Relaxed surfaces of ZnBeTe2 (I-42d)

Miller indices refer to the conventional cell with roughly a = 5.9 Å, c = 11.7 Å. A slab's termination, or an adsorbate's site, needn't be the most stable one. Unless it was free, the lattice is the bulk crystal's, which may come from another functional.

A (102) slab with H added as an adsorbate (8 Be, 1 H, 16 Te and 8 Zn atoms, net moment 0.3 μB), relaxed in r2SCAN with the first 16 atoms held:
33
Lattice="5.898 0 0 0 16.6094 0 0 0 20.705" pbc="T T F"
Te 4.499 2.245 5.719
Te 4.621 6.228 5.793
Te 4.272 14.533 5.831
Te 4.392 10.21 5.902
Zn 5.595 0.038 6.484
Be 5.617 4.192 6.514
Be 5.613 8.265 6.537
Zn 5.588 12.415 6.504
Zn 3.08 6.222 7.925
Zn 3.124 2.075 7.957
Te 1.569 8.386 8.019
Be 3.065 10.348 7.95
Be 3.106 14.504 7.976
Te 1.452 4.141 8.141
Te 1.751 12.431 8.074
Te 1.632 16.496 8.199
Te 4.565 14.573 10.001
Te 4.691 2.05 10.131
Te 4.342 10.338 10.071
Te 4.511 6.116 10.175
Be 0.171 16.562 10.23
Be 0.13 4.156 10.255
Zn 0.144 8.327 10.3
Zn 0.18 12.33 10.262
Zn 2.627 2.07 11.693
Be 2.662 6.248 11.669
Zn 2.632 14.396 11.728
Be 3.058 10.307 12.171
Te 1.433 4.277 12.299
Te 1.642 8.255 12.393
Te 1.321 16.555 12.363
Te 1.504 12.231 12.475
H 4.042 10.311 13.13

A (102) slab with H added as an adsorbate (8 Be, 1 H, 16 Te and 8 Zn atoms, net moment 0.5 μB), relaxed in r2SCAN with the first 16 atoms held:
33
Lattice="5.898 0 0 0 16.6094 0 0 0 20.705" pbc="T T F"
Te 4.499 2.245 5.719
Te 4.621 6.228 5.793
Te 4.272 14.533 5.831
Te 4.392 10.21 5.902
Zn 5.595 0.038 6.484
Be 5.617 4.192 6.514
Be 5.613 8.265 6.537
Zn 5.588 12.415 6.504
Zn 3.08 6.222 7.925
Zn 3.124 2.075 7.957
Te 1.569 8.386 8.019
Be 3.065 10.348 7.95
Be 3.106 14.504 7.976
Te 1.452 4.141 8.141
Te 1.751 12.431 8.074
Te 1.632 16.496 8.199
Te 4.48 14.598 10.045
Te 4.7 2.043 10.142
Te 4.397 10.37 10.057
Te 4.521 6.101 10.178
Be 0.162 16.496 10.21
Be 0.135 4.127 10.258
Zn 0.129 8.292 10.28
Zn 0.203 12.488 10.266
Zn 2.614 2.045 11.694
Be 2.669 6.221 11.655
Be 2.652 10.326 11.68
Te 1.443 4.277 12.302
Te 1.371 16.505 12.281
Te 1.666 8.257 12.399
Zn 3.232 14.319 12.448
Te 1.542 12.262 12.473
H 4.134 14.695 13.642

A (102) slab with H added as an adsorbate (8 Be, 1 H, 16 Te and 8 Zn atoms, net moment 1 μB), relaxed in r2SCAN with the first 16 atoms held:
33
Lattice="5.898 0 0 0 16.6094 0 0 0 20.705" pbc="T T F"
Te 4.499 2.245 5.719
Te 4.621 6.228 5.793
Te 4.272 14.533 5.831
Te 4.392 10.21 5.902
Zn 5.595 0.038 6.484
Be 5.617 4.192 6.514
Be 5.613 8.265 6.537
Zn 5.588 12.415 6.504
Zn 3.08 6.222 7.925
Zn 3.124 2.075 7.957
Te 1.569 8.386 8.019
Be 3.065 10.348 7.95
Be 3.106 14.504 7.976
Te 1.452 4.141 8.141
Te 1.751 12.431 8.074
Te 1.632 16.496 8.199
Te 4.578 14.614 10.007
Te 4.674 2.046 10.121
Te 4.401 10.357 10.058
Be 0.166 0.007 10.205
Be 0.11 4.092 10.222
Te 4.511 6.094 10.221
Zn 0.173 12.431 10.247
Zn 0.118 8.273 10.277
Be 2.626 6.274 11.677
Be 2.668 10.341 11.681
Zn 2.632 14.491 11.717
Zn 2.918 1.997 12.069
Te 1.326 4.393 12.329
Te 1.314 -0.002 12.355
Te 1.655 8.317 12.408
Te 1.548 12.275 12.485
H 3.354 3.008 13.222

A (102) slab (8 Be, 16 Te and 8 Zn atoms), relaxed in r2SCAN with the first 16 atoms held:
32
Lattice="5.898 0 0 0 16.6094 0 0 0 20.705" pbc="T T F"
Te 4.499 2.245 5.719
Te 4.621 6.228 5.793
Te 4.272 14.533 5.831
Te 4.392 10.21 5.902
Zn 5.595 0.038 6.484
Be 5.617 4.192 6.514
Be 5.613 8.265 6.537
Zn 5.588 12.415 6.504
Zn 3.08 6.222 7.925
Zn 3.124 2.075 7.957
Te 1.569 8.386 8.019
Be 3.065 10.348 7.95
Be 3.106 14.504 7.976
Te 1.452 4.141 8.141
Te 1.751 12.431 8.074
Te 1.632 16.496 8.199
Te 4.581 14.592 10.005
Te 4.699 2.048 10.131
Te 4.403 10.337 10.063
Te 4.519 6.093 10.184
Zn 0.174 12.404 10.246
Be 0.156 16.584 10.227
Be 0.115 4.129 10.253
Zn 0.131 8.255 10.279
Zn 2.638 2.063 11.701
Be 2.665 6.214 11.665
Be 2.67 10.289 11.687
Zn 2.647 14.442 11.719
Te 1.443 4.27 12.299
Te 1.675 8.252 12.408
Te 1.32 16.555 12.371
Te 1.551 12.234 12.483

A (102) slab (8 Be, 16 Te and 8 Zn atoms), relaxed in HSE06+D4 with the first 16 atoms held:
32
Lattice="5.898 0 0 0 16.6094 0 0 0 20.705" pbc="T T F"
Te 4.499 2.245 5.719
Te 4.621 6.228 5.793
Te 4.272 14.533 5.831
Te 4.392 10.21 5.902
Zn 5.595 0.038 6.484
Be 5.617 4.192 6.514
Be 5.613 8.265 6.537
Zn 5.588 12.415 6.504
Zn 3.08 6.222 7.925
Zn 3.124 2.075 7.957
Te 1.569 8.386 8.019
Be 3.065 10.348 7.95
Be 3.106 14.504 7.976
Te 1.452 4.141 8.141
Te 1.751 12.431 8.074
Te 1.632 16.496 8.199
Te 4.393 10.328 10.018
Te 4.586 14.601 9.952
Te 4.726 2.041 10.092
Be 0.115 4.119 10.207
Te 4.532 6.068 10.153
Zn 0.114 8.245 10.246
Zn 0.151 12.396 10.21
Be 0.15 16.58 10.176
Zn 2.632 2.053 11.619
Be 2.672 6.203 11.597
Be 2.664 10.274 11.623
Zn 2.628 14.422 11.636
Te 1.447 4.273 12.218
Te 1.699 8.236 12.339
Te 1.307 16.543 12.294
Te 1.553 12.204 12.422

A (102) slab with H added as an adsorbate (8 Be, 1 H, 16 Te and 8 Zn atoms, net moment 1 μB), relaxed in HSE06+D4 with the first 16 atoms held:
33
Lattice="5.898 0 0 0 16.6094 0 0 0 20.705" pbc="T T F"
Te 4.499 2.245 5.719
Te 4.621 6.228 5.793
Te 4.272 14.533 5.831
Te 4.392 10.21 5.902
Zn 5.595 0.038 6.484
Be 5.617 4.192 6.514
Be 5.613 8.265 6.537
Zn 5.588 12.415 6.504
Zn 3.08 6.222 7.925
Zn 3.124 2.075 7.957
Te 1.569 8.386 8.019
Be 3.065 10.348 7.95
Be 3.106 14.504 7.976
Te 1.452 4.141 8.141
Te 1.751 12.431 8.074
Te 1.632 16.496 8.199
Te 4.393 10.341 10.015
Te 4.584 14.615 9.958
Te 4.707 2.027 10.081
Be 0.11 4.075 10.18
Te 4.518 6.061 10.185
Zn 0.101 8.252 10.244
Zn 0.152 12.415 10.209
Be 0.163 16.599 10.159
Be 2.631 6.272 11.601
Be 2.663 10.321 11.615
Zn 2.636 14.455 11.659
Zn 2.929 1.918 12
Te 1.303 4.43 12.263
Te 1.678 8.302 12.342
Te 1.289 16.56 12.291
Te 1.551 12.237 12.425
H 3.196 3.081 13.072

A (102) slab with H added as an adsorbate (8 Be, 1 H, 16 Te and 8 Zn atoms, net moment 1 μB), relaxed in HSE06+D4 with the first 16 atoms held:
33
Lattice="5.898 0 0 0 16.6094 0 0 0 20.705" pbc="T T F"
Te 4.499 2.245 5.719
Te 4.621 6.228 5.793
Te 4.272 14.533 5.831
Te 4.392 10.21 5.902
Zn 5.595 0.038 6.484
Be 5.617 4.192 6.514
Be 5.613 8.265 6.537
Zn 5.588 12.415 6.504
Zn 3.08 6.222 7.925
Zn 3.124 2.075 7.957
Te 1.569 8.386 8.019
Be 3.065 10.348 7.95
Be 3.106 14.504 7.976
Te 1.452 4.141 8.141
Te 1.751 12.431 8.074
Te 1.632 16.496 8.199
Te 4.63 14.494 9.957
Te 4.726 2.005 10.093
Te 4.258 10.312 10.069
Be 0.111 4.113 10.205
Te 4.492 6.047 10.153
Zn 0.066 8.258 10.25
Be 0.172 16.524 10.179
H 1.343 10.48 10.308
Zn 0.378 12.055 10.338
Be 2.272 10.405 11.439
Zn 2.638 2.081 11.626
Be 2.615 6.237 11.58
Zn 2.709 14.425 11.679
Te 1.42 4.281 12.226
Te 1.339 16.552 12.278
Te 1.612 8.236 12.352
Te 1.57 12.356 12.676
